Relaxed structures: P63mc GaN(10-10) on P42/mnm SnO2(110)

4 cells of GaN(10-10) on 3 of SnO2(110), with [1-210] along [001]; the film is strained by +0.7% and −2.8% in the plane and +0.6% along its normal. The learned potential PET-MAD placed the film on the substrate, for up to three pairs of terminations. DFT then relaxed up to 6 Å on each side of the interface, with the rest of the substrate held and the rest of the film rigid, and the same atoms of each slab alone.

The strained slab of P63mc GaN(10-10) alone (56 Ga and 56 N atoms), relaxed in r2SCAN+rVV10:
112
Lattice="3.2048 0 0 0 20.1608 0 0 0 30.72" pbc="T T F"
N 3.203 2.397 6.603
N 3.203 7.437 6.603
N 3.203 12.478 6.603
N 3.203 17.518 6.603
Ga 3.203 0.607 6.853
Ga 3.203 5.647 6.853
Ga 3.203 10.688 6.853
Ga 3.203 15.728 6.853
Ga 1.601 2.96 7.423
Ga 1.601 8 7.423
Ga 1.601 13.04 7.423
Ga 1.601 18.08 7.423
N 1.601 4.883 7.51
N 1.601 9.923 7.51
N 1.601 14.963 7.51
N 1.601 20.003 7.51
Ga 1.601 0.474 9.403
N 1.601 2.392 9.358
Ga 1.601 5.514 9.403
N 1.601 7.432 9.358
Ga 1.601 10.554 9.403
N 1.601 12.472 9.358
Ga 1.601 15.594 9.403
N 1.601 17.512 9.358
Ga 3.203 2.965 10.266
N 3.203 4.9 10.28
Ga 3.203 8.005 10.265
N 3.203 9.94 10.28
Ga 3.203 13.046 10.266
N 3.203 14.981 10.28
Ga 3.203 18.086 10.266
N 3.203 20.021 10.28
Ga 3.202 0.457 12.127
N 3.203 2.389 12.127
Ga 3.202 5.497 12.127
N 3.203 7.43 12.127
Ga 3.202 10.537 12.127
N 3.203 12.47 12.127
Ga 3.202 15.577 12.127
N 3.203 17.51 12.127
Ga 1.601 2.976 13.051
N 1.6 4.909 13.052
Ga 1.601 8.016 13.051
N 1.6 9.949 13.052
Ga 1.601 13.056 13.051
N 1.6 14.989 13.052
Ga 1.601 18.097 13.051
N 1.6 20.029 13.052
Ga 1.6 0.457 14.9
N 1.601 2.389 14.899
Ga 1.6 5.497 14.9
N 1.601 7.43 14.899
Ga 1.6 10.537 14.9
N 1.601 12.47 14.899
Ga 1.6 15.577 14.9
N 1.601 17.51 14.899
Ga 3.203 2.976 15.823
N 3.202 4.909 15.824
Ga 3.203 8.016 15.823
N 3.202 9.949 15.824
Ga 3.203 13.056 15.823
N 3.202 14.989 15.824
Ga 3.203 18.097 15.823
N 3.202 20.029 15.824
Ga 3.202 0.457 17.672
N 3.203 2.389 17.671
Ga 3.202 5.497 17.672
N 3.203 7.43 17.671
Ga 3.202 10.537 17.672
N 3.203 12.47 17.671
Ga 3.202 15.577 17.672
N 3.203 17.51 17.671
Ga 1.601 2.976 18.595
N 1.6 4.909 18.596
Ga 1.601 8.016 18.595
N 1.6 9.949 18.596
Ga 1.601 13.056 18.595
N 1.6 14.989 18.596
Ga 1.601 18.097 18.595
N 1.6 20.029 18.596
N 1.601 2.38 20.442
N 1.601 7.42 20.442
N 1.601 12.46 20.442
N 1.601 17.5 20.442
Ga 1.603 0.445 20.454
Ga 1.603 5.486 20.454
Ga 1.603 10.526 20.454
Ga 1.603 15.566 20.454
Ga 3.204 2.993 21.315
Ga 3.204 8.033 21.315
Ga 3.204 13.073 21.315
Ga 3.204 18.114 21.315
N 0 4.914 21.368
N 0 9.954 21.368
N 0 14.994 21.368
N 0 20.035 21.368
N 0.001 2.363 23.212
N 0.001 7.403 23.212
N 0.001 12.444 23.212
N 0.001 17.484 23.212
Ga 0 0.442 23.293
Ga 0 5.482 23.293
Ga 0 10.523 23.293
Ga 0 15.563 23.293
Ga 1.602 3.133 23.855
Ga 1.602 8.173 23.855
Ga 1.602 13.213 23.855
Ga 1.602 18.253 23.855
N 1.602 4.921 24.125
N 1.602 9.961 24.125
N 1.602 15.001 24.125
N 1.602 20.041 24.125
